Relaxed crystal structures

HfNF (P21/c), relaxed in r2SCANh:
{"group": "P2_1/c", "cell": {"a": 5.309, "b": 5.284, "c": 5.359, "beta": 99.91}, "sites": [["Hf", "4e", 0.1782, 0.0198, 0.2843], ["N", "4e", 0.0377, 0.747, 0.5086], ["F", "4e", 0.4519, 0.166, 0.6629]]}

ScOF (P21/c), relaxed in r2SCANh:
{"group": "P2_1/c", "cell": {"a": 5.159, "b": 5.137, "c": 5.226, "beta": 99.79}, "sites": [["Sc", "4e", 0.3082, 0.0273, 0.2124], ["O", "4e", 0.456, 0.7538, 0.4877], ["F", "4e", 0.0575, 0.3274, 0.3406]]}

BeClF (Pna21), relaxed in r2SCANh:
{"group": "Pna2_1", "cell": {"a": 4.992, "b": 7.698, "c": 5.695}, "sites": [["Be", "4a", 0.0101, 0.1436, 0], ["Cl", "4a", 0.0089, 0.0977, 0.3571], ["F", "4a", 0.2678, 0.2423, 0.9372]]}

CaClF (P4/nmm), relaxed in r2SCANh:
{"group": "P4/nmm", "origin": 2, "cell": {"a": 3.865, "c": 6.86}, "sites": [["Ca", "2c", 0.25, 0.25, 0.1931], ["Cl", "2c", 0.25, 0.25, 0.6467], ["F", "2a", 0.75, 0.25, 0]]}

BeHF (Pna21), relaxed in r2SCANh:
{"group": "Pna2_1", "cell": {"a": 4.196, "b": 6.143, "c": 4.75}, "sites": [["Be", "4a", 0.0725, 0.1289, 0], ["H", "4a", 0.4042, 0.1724, 0.9381], ["F", "4a", 0.0272, 0.0624, 0.3098]]}

BeClF (Cc), relaxed in r2SCANh:
{"group": "Cc", "cell": {"a": 7.317, "b": 7.649, "c": 4.922, "beta": 128.3}, "sites": [["Be", "4a", 0, 0.8931, 0], ["Cl", "4a", 0.3529, 0.8441, 0.2981], ["F", "4a", 0.9409, 0.9717, 0.2241]]}

BeClF (P41), relaxed in r2SCANh:
{"group": "P4_1", "cell": {"a": 5.469, "c": 7.041}, "sites": [["Be", "4a", 0.355, 0.2384, 0], ["Cl", "4a", 0.1312, 0.3389, 0.223], ["F", "4a", 0.6163, 0.2976, 0.0709]]}

AlOF (Pmn21), relaxed in r2SCANh:
{"group": "Pmn2_1", "cell": {"a": 2.853, "b": 4.366, "c": 4.464}, "sites": [["Al", "2a", 0, 0.2986, 0], ["O", "2a", 0, 0.5565, 0.3099], ["F", "2a", 0, 0.9477, 0.7014]]}

BeClF (Cmc21), relaxed in r2SCANh:
{"group": "Cmc2_1", "cell": {"a": 3.269, "b": 13.37, "c": 4.719}, "sites": [["Be", "4a", 0, 0.0643, 0.946], ["Cl", "4a", 0, 0.6505, 0.8623], ["F", "4a", 0, 0.0294, 0.2561]]}

BeClF (P21/c), relaxed in r2SCANh:
{"group": "P2_1/c", "cell": {"a": 6.437, "b": 4.715, "c": 8.356, "beta": 113.86}, "sites": [["Be", "4e", -0.0001, 0.0916, 0.1489], ["Cl", "4e", 0.2657, -0.0001, 0.0829], ["F", "4e", 0.0002, 0.4022, 0.2019]]}
